Relaxed structures: Li2O

Hydrostatic pressure was applied to Li2O. The atoms and the lattice relaxed at each pressure.

Li2O (Pnma), relaxed in HSE06 (VASP):
{"group": "Pnma", "cell": {"a": 5.046, "b": 3.085, "c": 5.814}, "sites": [["Li", "4c", 0.0096, 0.25, 0.8417], ["Li", "4c", 0.1407, 0.25, 0.4196], ["O", "4c", 0.2465, 0.75, 0.5993]]}

Li2O (Pnma), at 4 GPa, relaxed in HSE06 (VASP):
{"group": "Pnma", "cell": {"a": 4.983, "b": 3.036, "c": 5.721}, "sites": [["Li", "4c", 0.0143, 0.25, 0.8374], ["Li", "4c", 0.1425, 0.25, 0.4212], ["O", "4c", 0.2451, 0.75, 0.602]]}

Li2O (Pnma), at 4 GPa, relaxed in PBEsol (Quantum ESPRESSO):
{"group": "Pnma", "cell": {"a": 4.995, "b": 3.042, "c": 5.736}, "sites": [["Li", "4c", 0.0155, 0.25, 0.8371], ["Li", "4c", 0.1429, 0.25, 0.4218], ["O", "4c", 0.2447, 0.75, 0.6026]]}

Li2O (Pnma), at 4 GPa, relaxed in r2SCAN (VASP):
{"group": "Pnma", "cell": {"a": 4.99, "b": 3.042, "c": 5.73}, "sites": [["Li", "4c", 0.0143, 0.25, 0.8365], ["Li", "4c", 0.1429, 0.25, 0.421], ["O", "4c", 0.2453, 0.75, 0.6019]]}

Li2O (Pnma), at 8 GPa, relaxed in HSE06 (VASP):
{"group": "Pnma", "cell": {"a": 4.926, "b": 3.002, "c": 5.656}, "sites": [["Li", "4c", 0.0149, 0.25, 0.8352], ["Li", "4c", 0.1437, 0.25, 0.4218], ["O", "4c", 0.2447, 0.75, 0.603]]}

Li2O (Pnma), at 8 GPa, relaxed in PBEsol (Quantum ESPRESSO):
{"group": "Pnma", "cell": {"a": 4.934, "b": 3.001, "c": 5.664}, "sites": [["Li", "4c", 0.0174, 0.25, 0.8347], ["Li", "4c", 0.144, 0.25, 0.4227], ["O", "4c", 0.2442, 0.75, 0.6041]]}

Li2O (Pnma), at 8 GPa, relaxed in r2SCAN (VASP):
{"group": "Pnma", "cell": {"a": 4.938, "b": 3.005, "c": 5.667}, "sites": [["Li", "4c", 0.0152, 0.25, 0.8357], ["Li", "4c", 0.1427, 0.25, 0.4217], ["O", "4c", 0.2448, 0.75, 0.6032]]}

Li2O (Pnma), at 12 GPa, relaxed in HSE06 (VASP):
{"group": "Pnma", "cell": {"a": 4.873, "b": 2.966, "c": 5.597}, "sites": [["Li", "4c", 0.0169, 0.25, 0.8331], ["Li", "4c", 0.1447, 0.25, 0.4226], ["O", "4c", 0.2443, 0.75, 0.6043]]}

Li2O (Pnma), at 12 GPa, relaxed in PBEsol (Quantum ESPRESSO):
{"group": "Pnma", "cell": {"a": 4.879, "b": 2.966, "c": 5.605}, "sites": [["Li", "4c", 0.0187, 0.25, 0.8328], ["Li", "4c", 0.1448, 0.25, 0.4233], ["O", "4c", 0.2439, 0.75, 0.6051]]}

Li2O (Pnma), at 12 GPa, relaxed in r2SCAN (VASP):
{"group": "Pnma", "cell": {"a": 4.887, "b": 2.967, "c": 5.611}, "sites": [["Li", "4c", 0.0217, 0.25, 0.8326], ["Li", "4c", 0.1438, 0.25, 0.4231], ["O", "4c", 0.2443, 0.75, 0.6058]]}

Li2O (Pnma), at 16 GPa, relaxed in HSE06 (VASP):
{"group": "Pnma", "cell": {"a": 4.831, "b": 2.935, "c": 5.547}, "sites": [["Li", "4c", 0.0194, 0.25, 0.8317], ["Li", "4c", 0.1451, 0.25, 0.4235], ["O", "4c", 0.2441, 0.75, 0.6056]]}

Li2O (Pnma), at 16 GPa, relaxed in PBEsol (Quantum ESPRESSO):
{"group": "Pnma", "cell": {"a": 4.829, "b": 2.936, "c": 5.553}, "sites": [["Li", "4c", 0.0195, 0.25, 0.8313], ["Li", "4c", 0.1455, 0.25, 0.4237], ["O", "4c", 0.2438, 0.75, 0.6058]]}

Li2O (Pnma), at 16 GPa, relaxed in r2SCAN (VASP):
{"group": "Pnma", "cell": {"a": 4.833, "b": 2.933, "c": 5.561}, "sites": [["Li", "4c", 0.0221, 0.25, 0.8309], ["Li", "4c", 0.1454, 0.25, 0.4237], ["O", "4c", 0.2437, 0.75, 0.6066]]}
